Relaxed point defects in HgMg2Se3 (Cmc21)

Each is one defect in a periodic cell, named by the atoms that it adds and removes. Nearby atoms may have rearranged, and its site needn't be the most stable one. Unless it was free, the lattice is the bulk crystal's, which may come from another functional.

One Se vacancy (Hg8Mg16Se23, charge +2), relaxed in r2SCAN+rVV10:
47
Lattice="0 -7.345 6.9308 0 -7.345 -6.9308 12.7136 0 0" pbc="T T T"
Se 2.175 -8.565 -4.371
Se 10.543 -8.568 -4.373
Se 4.159 -4.782 -4.428
Se 8.566 -4.78 -4.428
Se 6.359 -8.587 -4.241
Mg 4.255 -9.834 -3.504
Mg 8.462 -9.834 -3.503
Hg 6.365 -6.023 -3.519
Hg 0.004 -9.763 -3.384
Mg 2.673 -6.393 -3.276
Mg 10.049 -6.395 -3.278
Se 2.239 -13.554 -0.942
Se 10.473 -13.555 -0.946
Se 4.178 -9.823 -0.948
Se 8.539 -9.825 -0.947
Se 4.185 -2.499 -0.878
Se 8.531 -2.502 -0.877
Se 6.358 -13.4 -0.786
Se 2.193 -6.172 -0.842
Se 10.521 -6.172 -0.843
Se 6.356 -6.059 -0.849
Hg -0.001 -12.311 -0.653
Se 0.002 -9.722 -0.715
Se 0.002 -2.393 -0.725
Mg 4.24 -12.2 -0.062
Mg 8.474 -12.201 -0.061
Mg 2.183 -8.593 -0.003
Hg 6.36 -8.585 -0.012
Mg 10.533 -8.594 -0.004
Mg 4.263 -4.884 0.008
Mg 8.449 -4.886 0.009
Mg 2.169 -1.243 0.005
Hg 6.359 -1.234 0.036
Mg 10.546 -1.244 0.004
Hg 0 -4.949 0.061
Se 4.225 -4.857 2.543
Se 8.493 -4.855 2.543
Se 6.359 -8.652 2.648
Se 2.24 -8.53 2.555
Se 10.479 -8.533 2.555
Se 0.002 -4.982 2.724
Mg 2.221 -6.109 3.403
Mg 10.496 -6.111 3.399
Mg 4.26 -9.785 3.525
Mg 8.456 -9.784 3.526
Hg 6.361 -6.152 3.498
Hg 0.003 -9.154 3.678

One Se vacancy (Hg8Mg16Se23, charge -2), relaxed in r2SCAN+rVV10:
47
Lattice="0 -7.345 6.9308 0 -7.345 -6.9308 12.7136 0 0" pbc="T T T"
Se 2.207 -8.542 -4.353
Se 4.113 -4.815 -4.411
Se 8.576 -4.794 -4.393
Se 6.363 -8.624 -4.306
Se 10.57 -8.404 -4.323
Mg 1.968 -6.07 -3.661
Mg 10.809 -5.885 -3.592
Mg 4.225 -9.805 -3.486
Mg 8.544 -9.715 -3.488
Hg 6.353 -6.061 -3.513
Hg 12.71 -9.74 -3.218
Se 2.077 -6.119 -1.05
Se 2.254 -13.496 -0.967
Se 10.609 -6.108 -0.995
Se 4.176 -2.486 -0.957
Se 10.601 -13.44 -0.867
Se 4.149 -9.775 -0.923
Se 8.575 -9.77 -0.924
Se 8.587 -2.464 -0.929
Se 6.397 -13.323 -0.82
Se 6.368 -6.005 -0.814
Se 0.024 -2.227 -0.806
Se 12.701 -9.911 -0.636
Mg 4.199 -12.207 -0.068
Mg 4.148 -4.904 -0.112
Mg 8.565 -4.879 -0.054
Hg 6.368 -1.219 -0.098
Mg 8.578 -12.193 -0.046
Hg 6.365 -8.583 -0.013
Mg 2.017 -8.522 -0.018
Mg 10.681 -8.505 -0.012
Mg 2.166 -1.152 -0.01
Mg 10.612 -1.133 0.016
Hg 12.696 -4.674 0.076
Hg 0.11 -13.198 1.111
Se 2.009 -8.61 2.537
Se 10.55 -8.472 2.532
Se 4.128 -4.854 2.478
Se 8.595 -4.787 2.536
Se 6.325 -8.61 2.678
Se 0.018 -4.92 2.703
Hg 12.383 -10.808 3.393
Mg 4.099 -9.714 3.381
Mg 8.547 -9.701 3.405
Mg 2.116 -6.24 3.431
Hg 6.362 -6.018 3.398
Mg 10.616 -6.144 3.503

One Se vacancy (Hg8Mg16Se23, charge +1, atomic moments summing to 0.6 μB), relaxed in r2SCAN+rVV10:
47
Lattice="0 -7.345 6.9308 0 -7.345 -6.9308 12.7136 0 0" pbc="T T T"
Se 2.172 -8.584 -4.381
Se 10.549 -8.588 -4.382
Se 4.173 -4.762 -4.428
Se 8.546 -4.765 -4.424
Se 6.361 -8.565 -4.248
Mg 4.262 -9.828 -3.525
Mg 8.458 -9.829 -3.522
Hg 6.357 -5.995 -3.495
Hg 0.006 -9.744 -3.313
Mg 2.697 -6.407 -3.301
Mg 10.026 -6.41 -3.303
Se 4.198 -9.851 -0.975
Se 8.519 -9.853 -0.971
Se 2.299 -13.585 -0.888
Se 10.411 -13.589 -0.893
Se 2.195 -6.191 -0.896
Se 10.525 -6.184 -0.898
Se 4.178 -2.52 -0.87
Se 8.538 -2.522 -0.871
Se 6.357 -13.43 -0.803
Hg 12.711 -12.358 -0.79
Se 6.356 -6.057 -0.828
Se 0.003 -2.431 -0.819
Se -0.001 -9.729 -0.648
Mg 4.269 -12.209 -0.052
Mg 8.446 -12.211 -0.048
Mg 2.208 -8.582 -0.046
Hg 6.359 -8.589 -0.02
Mg 10.505 -8.576 -0.047
Mg 4.223 -4.924 -0.01
Mg 8.491 -4.926 -0.012
Mg 2.116 -1.287 -0.01
Hg 6.359 -1.27 0.024
Mg 10.6 -1.291 -0.012
Hg 0.006 -4.907 0.239
Se 2.336 -8.481 2.484
Se 10.385 -8.485 2.485
Se 4.223 -4.846 2.531
Se 8.491 -4.845 2.529
Se 6.36 -8.659 2.65
Se 0.001 -5.017 2.964
Mg 4.251 -9.766 3.533
Mg 8.467 -9.768 3.532
Mg 2.263 -6.136 3.463
Hg 6.359 -6.147 3.467
Mg 10.451 -6.136 3.458
Hg 0.004 -8.791 3.688

One Se vacancy (Hg8Mg16Se23, charge -1, atomic moments summing to 0.6 μB), relaxed in r2SCAN+rVV10:
47
Lattice="0 -7.345 6.9308 0 -7.345 -6.9308 12.7136 0 0" pbc="T T T"
Se 2.122 -8.515 -4.402
Se 10.63 -8.405 -4.364
Se 4.162 -4.81 -4.416
Se 8.557 -4.784 -4.403
Se 6.358 -8.638 -4.294
Mg 2.086 -6.079 -3.635
Mg 10.712 -5.921 -3.588
Mg 4.175 -9.778 -3.514
Mg 8.57 -9.711 -3.515
Hg 6.369 -6.09 -3.474
Hg 12.704 -9.77 -3.202
Se 2.099 -6.151 -1.043
Se 10.607 -6.131 -1.009
Se 2.163 -13.496 -0.869
Se 4.135 -9.794 -0.942
Se 8.579 -9.79 -0.945
Se 4.175 -2.495 -0.944
Se 8.575 -2.471 -0.919
Se 0.002 -2.367 -0.909
Se 10.648 -13.447 -0.81
Se 6.386 -13.336 -0.838
Se 6.369 -6.014 -0.791
Se 12.707 -9.927 -0.606
Mg 4.199 -12.22 -0.072
Mg 8.567 -12.21 -0.058
Mg 4.151 -4.911 -0.079
Mg 2.12 -1.218 -0.062
Hg 6.363 -1.207 -0.07
Hg 6.361 -8.602 -0.034
Mg 2.049 -8.542 0
Mg 10.652 -8.528 -0.016
Mg 8.568 -4.887 -0.044
Mg 10.63 -1.18 -0.026
Hg 12.711 -4.784 0.102
Hg 0.106 -12.665 1.036
Se 10.559 -8.516 2.549
Se 4.091 -4.858 2.513
Se 8.631 -4.806 2.546
Se 2.011 -8.621 2.569
Se 6.322 -8.588 2.66
Se 0.012 -4.939 2.72
Hg 12.489 -10.603 3.27
Mg 4.133 -9.725 3.4
Mg 8.505 -9.709 3.424
Hg 6.366 -5.991 3.381
Mg 2.092 -6.234 3.494
Mg 10.628 -6.163 3.548

One Mg vacancy (Hg8Mg15Se24, charge -2), loosely relaxed in r2SCAN+rVV10:
47
Lattice="0 -7.345 6.9308 0 -7.345 -6.9308 12.7136 0 0" pbc="T T T"
Se 2.176 -8.528 -4.388
Se 10.539 -8.525 -4.356
Se 8.534 -4.862 -4.371
Se 4.146 -4.836 -4.388
Se 6.345 -8.643 -4.229
Se 12.704 -4.956 -4.235
Mg 8.509 -9.79 -3.458
Mg 4.182 -9.8 -3.403
Mg 2.123 -6.138 -3.421
Hg 6.299 -6.064 -3.41
Mg 10.582 -6.126 -3.441
Hg 0.018 -9.811 -3.257
Se 2.147 -13.501 -0.902
Se 10.538 -13.514 -0.913
Se 4.029 -9.793 -0.884
Se 8.59 -9.836 -0.89
Se 2.226 -6.355 -0.901
Se 10.551 -6.153 -0.879
Se 4.137 -2.518 -0.923
Se 8.53 -2.496 -0.898
Se 6.334 -13.386 -0.791
Se 12.692 -2.384 -0.768
Se 0.191 -9.582 -0.689
Se 6.361 -6.078 -0.743
Mg 4.174 -12.166 -0.052
Hg 6.228 -8.749 -0.091
Hg 0.228 -4.972 -0.082
Mg 4.138 -4.955 -0.052
Mg 8.504 -12.244 -0.021
Hg 12.683 -12.06 -0.015
Mg 10.67 -8.579 -0.012
Mg 8.508 -4.909 0
Hg 6.303 -1.257 0.018
Mg 2.116 -1.201 -0.003
Mg 10.57 -1.214 0.014
Se 2.213 -8.484 2.409
Se 4.13 -4.836 2.539
Se 10.557 -8.551 2.572
Se 8.534 -4.851 2.576
Se 6.361 -8.665 2.658
Se 12.708 -4.945 2.65
Mg 4.142 -9.746 3.42
Hg 6.29 -6.119 3.431
Mg 10.593 -6.145 3.435
Mg 8.513 -9.794 3.451
Hg 0.215 -9.699 3.476
Mg 2.108 -6.192 3.454

One Mg vacancy (Hg8Mg15Se24, charge -1, atomic moments summing to 0.6 μB), relaxed in r2SCAN+rVV10:
47
Lattice="0 -7.345 6.9308 0 -7.345 -6.9308 12.7136 0 0" pbc="T T T"
Se 2.168 -8.539 -4.395
Se 10.547 -8.524 -4.354
Se 8.537 -4.856 -4.372
Se 4.142 -4.834 -4.37
Se 6.348 -8.637 -4.238
Se 12.707 -4.948 -4.227
Mg 8.511 -9.787 -3.463
Mg 2.123 -6.154 -3.464
Mg 4.186 -9.78 -3.427
Hg 6.319 -6.063 -3.427
Mg 10.575 -6.123 -3.447
Hg 0.014 -9.803 -3.296
Se 2.141 -13.508 -0.902
Se 10.55 -13.51 -0.899
Se 4.04 -9.754 -0.881
Se 8.586 -9.837 -0.891
Se 2.223 -6.334 -0.912
Se 10.546 -6.159 -0.881
Se 4.127 -2.538 -0.932
Se 8.528 -2.483 -0.89
Se 6.308 -13.367 -0.794
Se 6.377 -6.076 -0.755
Se 12.706 -2.42 -0.787
Se 0.169 -9.597 -0.712
Hg 6.27 -8.714 -0.077
Mg 8.493 -12.251 -0.016
Mg 4.147 -12.17 -0.019
Hg 12.692 -12.091 0.004
Mg 10.653 -8.573 0.013
Hg 0.159 -4.996 -0.038
Mg 4.184 -4.965 -0.014
Mg 8.512 -4.893 0.012
Hg 6.292 -1.252 0.008
Mg 2.117 -1.218 -0.006
Mg 10.581 -1.225 0.016
Se 2.204 -8.489 2.36
Se 10.557 -8.548 2.587
Se 4.136 -4.832 2.562
Se 8.539 -4.849 2.582
Se 6.358 -8.666 2.657
Se 0.006 -4.962 2.666
Mg 4.14 -9.739 3.413
Hg 6.309 -6.124 3.427
Mg 10.587 -6.142 3.448
Mg 8.509 -9.793 3.461
Hg 0.207 -9.683 3.454
Mg 2.125 -6.201 3.454

One Hg vacancy (Hg7Mg16Se24, charge -2), relaxed in r2SCAN+rVV10:
47
Lattice="0 -7.345 6.9308 0 -7.345 -6.9308 12.7136 0 0" pbc="T T T"
Se -0.001 -5.001 -4.524
Se 2.172 -8.522 -4.384
Se 10.542 -8.524 -4.384
Se 4.156 -4.844 -4.371
Se 8.56 -4.843 -4.369
Se 6.356 -8.644 -4.245
Mg 4.183 -9.784 -3.468
Mg 8.528 -9.783 -3.468
Mg 2.036 -6.093 -3.526
Hg 6.359 -6.059 -3.471
Mg 10.678 -6.095 -3.524
Hg 0.002 -9.718 -3.23
Se 2.079 -13.452 -0.858
Se 10.63 -13.454 -0.861
Se 4.145 -9.83 -0.898
Se 8.567 -9.833 -0.897
Se 2.169 -6.171 -0.94
Se 10.545 -6.169 -0.939
Se 4.15 -2.503 -0.906
Se 8.561 -2.505 -0.903
Se 6.355 -6.047 -0.768
Se -0.001 -2.371 -0.805
Se 6.355 -13.354 -0.749
Se 12.712 -9.91 -0.665
Mg 4.111 -12.278 -0.038
Mg 8.6 -12.28 -0.037
Mg 2.032 -8.577 -0.021
Hg 6.357 -8.634 -0.004
Mg 10.679 -8.577 -0.02
Mg 4.183 -4.907 -0.006
Mg 8.528 -4.909 -0.005
Hg 6.356 -1.24 -0.023
Mg 2.124 -1.119 -0.044
Mg 10.587 -1.12 -0.045
Hg 0.003 -4.885 0.076
Se 2.16 -8.502 2.561
Se 10.554 -8.507 2.56
Se 4.145 -4.851 2.565
Se 8.566 -4.85 2.566
Se 6.357 -8.634 2.697
Se 12.712 -4.937 2.705
Hg 0.005 -10 3.449
Mg 4.178 -9.779 3.443
Mg 8.535 -9.779 3.445
Hg 6.357 -6.062 3.5
Mg 2.113 -6.141 3.573
Mg 10.597 -6.144 3.569

One Hg vacancy (Hg7Mg16Se24, charge -1, atomic moments summing to 0.6 μB), relaxed in r2SCAN+rVV10:
47
Lattice="0 -7.345 6.9308 0 -7.345 -6.9308 12.7136 0 0" pbc="T T T"
Se 12.703 -5.007 -4.551
Se 2.165 -8.518 -4.37
Se 10.55 -8.525 -4.367
Se 4.157 -4.841 -4.359
Se 8.56 -4.844 -4.352
Se 6.358 -8.639 -4.251
Mg 4.194 -9.782 -3.475
Mg 8.519 -9.784 -3.471
Mg 2.045 -6.086 -3.527
Hg 6.359 -6.071 -3.461
Mg 10.67 -6.095 -3.512
Hg 0.002 -9.723 -3.262
Se 10.583 -13.469 -0.865
Se 2.107 -13.447 -0.863
Se 4.159 -9.823 -0.906
Se 8.554 -9.829 -0.901
Se 2.153 -6.181 -0.942
Se 10.562 -6.19 -0.929
Se 4.131 -2.482 -0.903
Se 8.568 -2.499 -0.9
Se 6.353 -13.375 -0.77
Se 6.353 -6.03 -0.769
Se 12.709 -2.389 -0.823
Se 0.01 -9.908 -0.681
Mg 4.149 -12.239 -0.01
Mg 8.555 -12.244 -0.002
Mg 2.075 -8.585 -0.003
Hg 6.357 -8.604 0.003
Mg 10.641 -8.598 0
Mg 4.172 -4.901 -0.015
Mg 8.536 -4.911 -0.009
Hg 6.355 -1.259 -0.016
Mg 10.598 -1.161 -0.016
Mg 2.096 -1.148 -0.017
Hg 0.003 -4.899 0.07
Se 2.157 -8.504 2.571
Se 10.565 -8.509 2.577
Se 4.149 -4.846 2.558
Se 8.571 -4.849 2.564
Se 6.36 -8.635 2.694
Se 0.006 -4.924 2.703
Hg 0.007 -9.998 3.428
Mg 4.187 -9.776 3.448
Mg 8.529 -9.778 3.453
Mg 2.122 -6.127 3.537
Hg 6.36 -6.066 3.474
Mg 10.604 -6.124 3.535

One interstitial Se atom (Hg8Mg16Se25, charge -2), loosely relaxed in r2SCAN+rVV10:
49
Lattice="0 -7.345 6.9308 0 -7.345 -6.9308 12.7136 0 0" pbc="T T T"
Se 10.501 -8.339 -4.502
Se 6.2 -8.772 -4.361
Se 2.295 -8.582 -4.428
Se 4.12 -4.842 -4.421
Se 8.031 -5.117 -4.132
Se 0.305 -5.127 -4.041
Mg 10.515 -5.816 -3.715
Mg 8.455 -9.603 -3.597
Hg 12.668 -9.485 -3.478
Mg 4.176 -9.976 -3.435
Mg 2.363 -6.286 -3.33
Hg 6.016 -6.36 -3.244
Se 8.483 -9.81 -1.076
Se 10.497 -6.305 -1.067
Se 8.613 -2.537 -1.04
Se 2.205 -13.566 -0.938
Se 10.574 -13.473 -0.911
Se 4.162 -9.907 -0.878
Se 0.041 -9.729 -0.853
Se 4.206 -2.544 -0.917
Se 0.012 -2.433 -0.857
Se 6.495 -13.358 -0.785
Se 2.204 -6.197 -0.786
Se 6.277 -6.126 -0.603
Mg 8.524 -4.949 -0.159
Hg 12.527 -5.007 -0.054
Mg 2.149 -1.266 -0.063
Hg 6.453 -1.238 -0.109
Mg 10.609 -1.203 -0.141
Mg 4.255 -12.335 -0.041
Mg 2.143 -8.608 0.025
Hg 6.39 -8.713 0.083
Mg 4.188 -4.895 0.12
Hg 0.057 -12.298 0.225
Mg 8.615 -12.138 0.226
Mg 10.552 -8.723 0.17
Se 10.434 -10.954 1.618
Se 8.555 -4.648 2.423
Se 2.185 -8.568 2.579
Se 0.11 -4.733 2.615
Se 6.461 -8.699 2.74
Se 10.54 -7.931 2.662
Se 4.216 -5.009 2.662
Mg 8.746 -9.881 3.25
Hg 12.515 -9.725 3.338
Mg 4.249 -9.827 3.449
Mg 2.073 -6.165 3.437
Hg 6.596 -6.13 3.465
Mg 10.641 -5.641 3.539

One interstitial Se atom (Hg8Mg16Se25, charge -1, atomic moments summing to 0.7 μB), relaxed in r2SCAN+rVV10:
49
Lattice="0 -7.345 6.9308 0 -7.345 -6.9308 12.7136 0 0" pbc="T T T"
Se 10.54 -8.363 -4.464
Se 6.257 -8.778 -4.374
Se 2.264 -8.538 -4.386
Se 4.164 -4.829 -4.425
Se 8.038 -5.12 -4.218
Se 0.282 -5.005 -4.091
Mg 8.501 -9.648 -3.594
Mg 10.544 -5.887 -3.642
Mg 4.184 -9.928 -3.457
Hg 12.683 -9.556 -3.418
Mg 2.33 -6.209 -3.366
Hg 5.958 -6.416 -3.256
Se 8.464 -9.819 -1.068
Se 10.515 -6.286 -1.035
Se 8.613 -2.52 -0.999
Se 2.22 -13.572 -0.935
Se 10.587 -13.47 -0.907
Se 4.135 -9.895 -0.9
Se 4.186 -2.543 -0.919
Se 6.447 -13.383 -0.836
Se 12.69 -9.748 -0.764
Se 2.201 -6.2 -0.823
Se 0.017 -2.419 -0.814
Se 6.317 -6.106 -0.662
Mg 4.254 -12.313 -0.054
Mg 8.551 -4.93 -0.129
Hg 6.411 -1.246 -0.136
Mg 10.616 -1.194 -0.099
Hg 6.345 -8.701 0.048
Mg 2.118 -8.603 0.018
Hg 12.576 -4.994 -0.046
Mg 2.151 -1.262 -0.022
Mg 8.553 -12.183 0.093
Mg 10.486 -8.704 0.142
Mg 4.198 -4.905 0.073
Hg 0.086 -12.321 0.178
Se 10.221 -11.075 1.762
Se 8.594 -4.703 2.444
Se 2.236 -8.535 2.564
Se 10.63 -8.031 2.647
Se 4.221 -4.957 2.614
Se 0.133 -4.758 2.627
Se 6.453 -8.675 2.705
Mg 8.695 -9.792 3.342
Hg 12.626 -9.683 3.404
Mg 2.122 -6.148 3.438
Hg 6.543 -6.105 3.421
Mg 4.267 -9.806 3.455
Mg 10.687 -5.714 3.528

One interstitial Mg atom (Hg8Mg17Se24, charge +2), relaxed in r2SCAN+rVV10:
49
Lattice="0 -7.345 6.9308 0 -7.345 -6.9308 12.7136 0 0" pbc="T T T"
Se 10.563 -8.78 -4.429
Se 2.155 -8.485 -4.443
Se 4.179 -4.875 -4.418
Se 6.425 -8.62 -4.286
Se 8.675 -4.807 -4.274
Se 12.593 -4.896 -4.171
Mg 10.578 -6.451 -3.627
Mg 8.487 -9.897 -3.455
Mg 4.221 -9.721 -3.549
Mg 2.096 -6.086 -3.538
Hg 6.373 -6.074 -3.464
Hg 0.132 -9.823 -3.405
Mg 10.708 -3.724 -2.325
Se 8.647 -2.56 -1.065
Se 4.152 -9.882 -1
Se 2.236 -6.177 -0.984
Se 10.561 -6.092 -1.01
Se 2.158 -13.522 -0.868
Se 10.542 -13.502 -0.859
Se 8.542 -9.82 -0.895
Se 4.137 -2.514 -0.943
Se 12.638 -2.491 -0.899
Se 6.425 -13.351 -0.813
Se 12.709 -9.68 -0.757
Se 6.351 -6.044 -0.818
Mg 2.187 -8.564 -0.088
Hg 6.288 -8.602 -0.126
Mg 2.079 -1.251 -0.067
Mg 4.235 -12.25 -0.046
Hg 0.001 -12.218 0.014
Mg 10.553 -8.537 -0.018
Mg 4.226 -4.9 -0.009
Mg 8.458 -4.912 -0.003
Mg 10.562 -1.201 -0.016
Hg 6.117 -1.1 0.041
Mg 8.552 -12.193 0.056
Hg 0.169 -5.07 0.155
Se 2.349 -8.412 2.479
Se 8.551 -4.913 2.535
Se 4.144 -4.78 2.533
Se 10.515 -8.585 2.584
Se 6.221 -8.537 2.563
Se 12.694 -5.025 2.74
Mg 8.275 -9.673 3.315
Hg 0.241 -9.532 3.293
Mg 4.244 -9.855 3.436
Hg 6.309 -6.015 3.438
Mg 10.535 -6.171 3.514
Mg 2.178 -6.059 3.513

One interstitial Hg atom (Hg9Mg16Se24, charge +2), loosely relaxed in r2SCAN+rVV10:
49
Lattice="0 -7.345 6.9308 0 -7.345 -6.9308 12.7136 0 0" pbc="T T T"
Se 10.424 -8.634 -4.369
Se 0.024 -5.3 -4.422
Se 8.599 -4.822 -4.403
Se 6.307 -8.62 -4.299
Se 4.193 -4.826 -4.349
Se 2.148 -8.468 -4.12
Mg 8.37 -9.886 -3.52
Mg 10.511 -6.26 -3.518
Hg 6.413 -6.106 -3.508
Mg 4.229 -9.759 -3.384
Hg 12.628 -9.761 -3.439
Mg 2.252 -6.052 -3.316
Se 8.378 -9.892 -0.976
Se 10.491 -6.147 -0.977
Se 2.251 -13.653 -0.94
Se 10.416 -13.584 -0.935
Se 4.089 -9.889 -0.854
Se 4.037 -2.497 -0.922
Se 8.459 -2.538 -0.947
Se 6.308 -13.441 -0.761
Se 2.198 -6.194 -0.792
Se 6.324 -6.054 -0.848
Se 12.546 -9.843 -0.72
Se 12.689 -2.435 -0.382
Hg 0.009 -12.506 -0.327
Mg 2 -8.658 -0.157
Mg 10.371 -8.561 -0.211
Mg 4.2 -12.26 0.032
Mg 8.418 -12.243 -0.021
Hg 6.259 -8.561 -0.024
Mg 4.245 -4.868 0.01
Mg 8.443 -4.918 -0.038
Hg 6.275 -1.303 -0.027
Mg 10.415 -1.249 0.01
Hg 12.668 -5.196 0.118
Mg 2.194 -1.22 0.31
Se 10.264 -8.416 2.399
Hg 11.706 -10.42 2.486
Se 2.299 -8.427 2.458
Se 8.546 -4.909 2.505
Se 4.253 -4.747 2.548
Se 6.305 -8.557 2.636
Se 0.044 -4.99 2.76
Mg 2.282 -6.019 3.426
Mg 4.289 -9.792 3.455
Mg 8.321 -9.804 3.451
Hg 6.37 -6.05 3.537
Mg 10.575 -6.057 3.477
Hg 0.926 -9.186 4.363

Se in place of one Mg atom (Hg8Mg15Se25, charge +2), loosely relaxed in r2SCAN+rVV10:
48
Lattice="0 -7.345 6.9308 0 -7.345 -6.9308 12.7136 0 0" pbc="T T T"
Se 2.208 -8.51 -4.366
Se 10.503 -8.507 -4.372
Se 4.162 -4.887 -4.36
Se 8.552 -4.818 -4.363
Se 6.344 -8.658 -4.263
Se 0.02 -4.986 -4.217
Hg 12.702 -9.729 -3.661
Mg 4.213 -9.803 -3.484
Mg 8.48 -9.813 -3.493
Mg 2.16 -6.144 -3.451
Hg 6.404 -6.127 -3.529
Mg 10.555 -6.115 -3.488
Se 2.21 -13.567 -0.971
Se 4.159 -2.54 -0.959
Se 10.513 -13.48 -0.891
Se 8.626 -9.865 -0.932
Se 10.481 -6.189 -0.929
Se 8.547 -2.474 -0.901
Se 6.329 -13.378 -0.765
Se 0.086 -9.794 -0.82
Se 4.271 -9.812 -0.848
Se 2.086 -6.115 -0.819
Se 6.35 -6.035 -0.847
Se 0.016 -2.349 -0.774
Mg 4.173 -12.288 0.03
Mg 8.469 -12.231 0.027
Se 2.143 -8.565 -0.018
Mg 10.615 -8.551 0.004
Mg 4.273 -4.889 0.038
Mg 8.466 -4.868 -0.022
Hg 6.34 -1.259 -0.013
Mg 2.199 -1.245 -0.002
Mg 10.556 -1.193 -0.009
Hg 0.044 -12.507 0.083
Hg 6.648 -8.453 0.09
Hg 12.428 -4.806 0.116
Se 10.483 -8.479 2.546
Se 8.547 -4.846 2.534
Se 2.097 -8.573 2.585
Se 4.205 -4.848 2.574
Se 6.346 -8.616 2.693
Se 12.702 -4.966 2.73
Mg 4.252 -9.849 3.416
Mg 2.171 -6.08 3.402
Mg 8.471 -9.787 3.482
Hg 12.472 -9.844 3.53
Hg 6.413 -6.078 3.518
Mg 10.538 -6.1 3.489

Se in place of one Mg atom (Hg8Mg15Se25, charge -2), loosely relaxed in r2SCAN+rVV10:
48
Lattice="0 -7.345 6.9308 0 -7.345 -6.9308 12.7136 0 0" pbc="T T T"
Se 2.091 -8.48 -4.404
Se 4.068 -4.798 -4.383
Se 8.472 -4.822 -4.351
Se 10.423 -8.48 -4.34
Se 6.218 -8.66 -4.235
Se 12.635 -4.92 -4.236
Hg 6.239 -6.108 -3.543
Mg 8.4 -9.735 -3.362
Hg 12.631 -9.748 -3.365
Mg 2.05 -6.097 -3.417
Mg 10.52 -6.089 -3.424
Mg 4.005 -9.801 -3.293
Se 5.475 -10.202 -1.065
Se 2.062 -13.613 -0.899
Se 10.404 -13.502 -0.88
Se 2.995 -9.932 -0.907
Se 2.174 -6.358 -0.897
Se 10.519 -6.135 -0.856
Se 4.072 -2.557 -0.944
Se 8.533 -2.502 -0.886
Se 8.79 -9.804 -0.835
Se 0.14 -9.704 -0.758
Se 6.343 -5.877 -0.811
Se 6.234 -13.513 -0.654
Se 12.604 -2.4 -0.739
Mg 4.01 -12.177 -0.032
Mg 8.369 -12.187 0.002
Hg 12.618 -12.196 -0.025
Hg 0.188 -4.974 -0.048
Mg 4.062 -4.946 -0.017
Hg 6.277 -1.362 0.031
Mg 2.057 -1.281 -0.004
Mg 10.507 -1.182 0.04
Mg 10.77 -8.512 0.074
Mg 8.516 -4.857 0.065
Hg 6.611 -8.248 0.226
Se 2.141 -8.453 2.417
Se 10.53 -8.501 2.626
Se 4.061 -4.816 2.566
Se 8.454 -4.798 2.637
Se 12.637 -4.932 2.672
Se 6.334 -8.563 2.82
Mg 4.078 -9.717 3.406
Mg 8.491 -9.768 3.478
Hg 0.181 -9.673 3.528
Mg 2.042 -6.168 3.475
Mg 10.514 -6.096 3.485
Hg 6.217 -5.971 3.629

Se in place of one Mg atom (Hg8Mg15Se25, charge -4), loosely relaxed in r2SCAN+rVV10:
48
Lattice="0 -7.345 6.9308 0 -7.345 -6.9308 12.7136 0 0" pbc="T T T"
Se 2.56 -8.198 -5.025
Se 8.506 -4.899 -4.419
Se 10.72 -8.691 -4.341
Se 6.466 -8.605 -4.21
Se 12.538 -5.115 -4.174
Mg 4.146 -9.664 -3.714
Mg 2.118 -6.127 -3.71
Mg 8.64 -9.802 -3.543
Mg 10.451 -6.353 -3.501
Hg 6.214 -6.029 -3.488
Hg 1.457 -10.179 -2.871
Se 2.239 -6.377 -1.171
Se 4.091 -9.718 -1.141
Se 8.622 -9.942 -0.968
Se 10.418 -13.625 -0.927
Se 10.427 -6.157 -0.942
Se 4.377 -2.695 -0.91
Se 0.061 -2.463 -0.89
Se 8.578 -2.506 -0.852
Se 6.205 -13.386 -0.81
Se 1.952 -13.153 -0.814
Se 6.396 -6.145 -0.823
Mg 2.279 -1.056 -0.679
Se 12.511 -9.597 -0.548
Hg 6.286 -8.86 -0.222
Mg 8.417 -12.312 -0.061
Mg 4.082 -12.018 -0.109
Hg 0.225 -5.2 -0.085
Mg 4.158 -5.109 -0.147
Mg 8.452 -4.901 0.02
Hg 12.388 -12.09 0.144
Mg 10.391 -8.464 0.119
Mg 10.701 -1.306 0.067
Hg 6.342 -1.247 0.078
Se 1.287 -8.915 1.391
Se 4.208 -4.757 2.386
Se 4.153 -12.02 2.465
Se 6.483 -8.647 2.544
Se 12.508 -4.959 2.481
Se 10.298 -8.511 2.634
Se 8.445 -4.869 2.574
Hg 12.664 -9.778 3.429
Hg 6.178 -6.161 3.424
Mg 10.515 -6.139 3.422
Mg 8.443 -9.889 3.531
Mg 4.427 -9.729 3.497
Mg 2.027 -5.585 3.548
Se 2.691 -8.013 3.589

Se in place of one Mg atom (Hg8Mg15Se25, charge +1, atomic moments summing to 0.6 μB), relaxed in r2SCAN+rVV10:
48
Lattice="0 -7.345 6.9308 0 -7.345 -6.9308 12.7136 0 0" pbc="T T T"
Se 10.506 -8.498 -4.382
Se 4.165 -4.862 -4.352
Se 8.533 -4.836 -4.359
Se 6.363 -8.658 -4.264
Se 2.189 -8.524 -4.343
Se 12.697 -4.934 -4.186
Hg 12.676 -9.755 -3.554
Mg 4.232 -9.815 -3.501
Mg 8.5 -9.802 -3.478
Mg 2.131 -6.117 -3.497
Hg 6.368 -6.128 -3.502
Mg 10.55 -6.113 -3.473
Se 2.201 -13.549 -0.914
Se 10.509 -13.493 -0.898
Se 4.359 -9.855 -0.906
Se 8.626 -9.859 -0.914
Se 10.485 -6.186 -0.911
Se 2.092 -6.034 -0.895
Se 4.158 -2.545 -0.905
Se 8.54 -2.496 -0.889
Se 6.336 -13.381 -0.76
Se 12.681 -9.84 -0.817
Se 6.351 -6.058 -0.815
Se 12.708 -2.342 -0.781
Se 2.14 -8.563 -0.499
Mg 4.188 -12.27 0.039
Mg 8.481 -12.235 0.024
Mg 4.257 -4.913 0.046
Mg 8.467 -4.883 -0.001
Hg 6.336 -1.258 -0.014
Mg 2.165 -1.249 0.021
Mg 10.548 -1.2 -0.013
Hg 0.023 -12.492 0.135
Hg 6.599 -8.505 0.12
Mg 10.597 -8.538 0.051
Hg 12.477 -4.803 0.107
Se 2.189 -8.528 2.562
Se 10.507 -8.517 2.588
Se 4.168 -4.867 2.583
Se 8.538 -4.845 2.556
Se 6.351 -8.636 2.733
Se 12.7 -4.983 2.723
Mg 2.144 -6.143 3.447
Mg 4.2 -9.816 3.46
Mg 8.49 -9.804 3.493
Hg 0.02 -9.688 3.468
Hg 6.375 -6.08 3.509
Mg 10.541 -6.126 3.475
